Relaxed structures: Fm-3m Pd(110) on F-43m CdTe(110)

3 cells of Pd(110) on 1 of CdTe(110), with [1-1-2] along [1-10]; the film is strained by −3.3% and −3.3% in the plane and +4.6% along its normal. The learned potential PET-MAD placed the film on the substrate, for up to three pairs of terminations. DFT then relaxed up to 6 Å on each side of the interface, with the rest of the substrate held and the rest of the film rigid, and the same atoms of each slab alone.

The interface (Cd10Pd27Te10), relaxed in r2SCAN+rVV10:
47
Lattice="4.6152 0 0 0 6.5269 0 0 0 48" pbc="T T F"
Te 4.613 5.041 6.958
Cd 2.304 3.733 7.765
Cd 4.614 6.459 9.379
Te 2.305 1.579 9.507
Cd 2.308 3.264 11.769
Te 0 4.895 11.769
Cd 0 0 14.077
Te 2.308 1.632 14.077
Cd 2.308 3.264 16.384
Te 0 4.895 16.384
Cd 0 0 18.692
Te 2.308 1.632 18.692
Cd 2.308 3.264 20.999
Te 0 4.895 20.999
Cd 0 0 23.307
Te 2.308 1.632 23.307
Cd 2.28 3.272 25.589
Te 4.588 4.886 25.577
Cd 0.338 5.937 28.147
Te 2.151 2.004 28.208
Pd 4.399 1.844 29.51
Pd 2.726 6.239 29.542
Pd 1.323 3.994 29.654
Pd 3.59 4.032 31.02
Pd 0.478 6.182 31.045
Pd 2.057 1.835 31.116
Pd 4.353 1.841 32.495
Pd 1.266 4.019 32.506
Pd 2.806 6.181 32.492
Pd 2.043 1.836 33.94
Pd 3.577 4.016 33.93
Pd 0.499 6.189 33.927
Pd 4.348 1.839 35.375
Pd 1.272 4.015 35.375
Pd 2.81 6.19 35.375
Pd 2.041 1.838 36.792
Pd 3.579 4.014 36.792
Pd 0.502 6.19 36.792
Pd 4.35 1.841 38.233
Pd 1.273 4.016 38.233
Pd 2.811 6.192 38.233
Pd 2.043 1.839 39.693
Pd 3.581 4.014 39.693
Pd 0.504 6.19 39.693
Pd 4.351 1.836 41.065
Pd 1.274 4.012 41.065
Pd 2.812 6.188 41.065

The strained slab of Fm-3m Pd(110) alone (Pd27), relaxed in r2SCAN+rVV10:
27
Lattice="4.6152 0 0 0 6.5269 0 0 0 25.6" pbc="T T F"
Pd 4.349 1.837 7.105
Pd 1.272 4.013 7.105
Pd 2.81 6.188 7.105
Pd 2.04 1.837 8.47
Pd 3.579 4.013 8.47
Pd 0.502 6.188 8.47
Pd 4.347 1.837 9.925
Pd 1.27 4.013 9.925
Pd 2.809 6.188 9.925
Pd 2.04 1.837 11.366
Pd 3.578 4.013 11.366
Pd 0.501 6.188 11.366
Pd 4.347 1.837 12.803
Pd 1.271 4.013 12.803
Pd 2.809 6.189 12.803
Pd 2.04 1.837 14.22
Pd 3.578 4.012 14.22
Pd 0.501 6.188 14.22
Pd 4.349 1.839 15.662
Pd 1.272 4.015 15.662
Pd 2.81 6.19 15.662
Pd 2.042 1.837 17.121
Pd 3.58 4.013 17.121
Pd 0.503 6.188 17.121
Pd 4.35 1.835 18.494
Pd 1.273 4.01 18.494
Pd 2.811 6.186 18.494
